Relaxed crystal structures

LiEuPSe4 (Ama2), relaxed in r2SCAN+rVV10:
{"group": "Ama2", "cell": {"a": 9.753, "b": 9.846, "c": 7.33}, "sites": [["Li", "4a", 0, 0, 0], ["Eu", "4a", 0, 0, 0.4737], ["P", "4b", 0.25, 0.2098, 0.9853], ["Se", "4b", 0.25, 0.0233, 0.1617], ["Se", "4b", 0.25, 0.3912, 0.1626], ["Se", "8c", 0.0594, 0.2091, 0.8185]]}

Eu2PCl (R-3m), relaxed in r2SCAN+rVV10:
{"group": "R-3m", "cell": {"a": 4.242, "c": 20.378}, "sites": [["P", "3a", 0, 0, 0], ["Cl", "3b", 0, 0, 0.5], ["Eu", "6c", 0, 0, 0.2571]]}

EuPO3F (P21/m), relaxed in r2SCAN+rVV10:
{"group": "P2_1/m", "cell": {"a": 4.628, "b": 5.274, "c": 6.84, "beta": 112.85}, "sites": [["Eu", "2e", 0.3264, 0.25, 0.7231], ["P", "2e", 0.1964, 0.25, 0.2338], ["O", "2e", 0.4615, 0.25, 0.1564], ["O", "4f", 0.1711, 0.0127, 0.3496], ["F", "2e", 0.8951, 0.25, 0.0155]]}

Eu(PF6)Cl (R3m), relaxed in r2SCAN+rVV10:
{"group": "R3m", "cell": {"a": 5.06, "c": 18.617}, "sites": [["Eu", "3a", 0, 0, 0], ["Cl", "3a", 0, 0, 0.3253], ["P", "3a", 0, 0, 0.8234], ["F", "9b", 0.8507, 0.1493, 0.874], ["F", "9b", 0.1501, 0.8499, 0.7731]]}

Eu(PF6)F (R3), relaxed in r2SCAN+rVV10:
{"group": "R3", "cell": {"a": 4.446, "c": 19.147}, "sites": [["Eu", "3a", 0, 0, 0], ["F", "3a", 0, 0, 0.3285], ["P", "3a", 0, 0, 0.8265], ["F", "9b", 0.7154, 0.0146, 0.876], ["F", "9b", 0.2859, 0.986, 0.7766]]}

Eu(PF6)F (Cm), relaxed in r2SCAN+rVV10:
{"group": "Cm", "cell": {"a": 7.34, "b": 7.166, "c": 4.567, "beta": 102.36}, "sites": [["Eu", "2a", 0, 0, 0], ["F", "2a", -0.0381, 0, 0.4884], ["P", "2a", 0.486, 0, 0.0661], ["F", "2a", 0.3457, 0, 0.2941], ["F", "2a", 0.6223, 0, 0.832], ["F", "4b", 0.6086, 0.162, 0.2545], ["F", "4b", 0.3548, 0.1594, 0.8672]]}

Eu(PF6)Br (R3m), relaxed in r2SCAN+rVV10:
{"group": "R3m", "cell": {"a": 5.236, "c": 18.496}, "sites": [["Eu", "3a", 0, 0, 0], ["Br", "3a", 0, 0, 0.3209], ["P", "3a", 0, 0, 0.8208], ["F", "9b", 0.8555, 0.1445, 0.8716], ["F", "9b", 0.1455, 0.8545, 0.7701]]}

Eu(PF6)Cl (P63/mmc), relaxed in r2SCAN+rVV10:
{"group": "P6_3/mmc", "cell": {"a": 5.085, "c": 11.793}, "sites": [["Eu", "2c", "1/3", "2/3", 0.25], ["Cl", "2d", "1/3", "2/3", 0.75], ["P", "2a", 0, 0, 0], ["F", "12k", 0.1496, 0.2992, 0.0788]]}

Eu(PF6)Cl (P4/nmm), relaxed in r2SCAN+rVV10:
{"group": "P4/nmm", "origin": 2, "cell": {"a": 5.376, "c": 8.793}, "sites": [["Eu", "2c", 0.25, 0.25, 0.1561], ["P", "2c", 0.25, 0.25, 0.6781], ["Cl", "2a", 0.75, 0.25, 0], ["F", "2c", 0.25, 0.25, 0.4984], ["F", "2c", 0.25, 0.25, 0.8611], ["F", "8j", 0.0365, 0.0365, 0.6807]]}
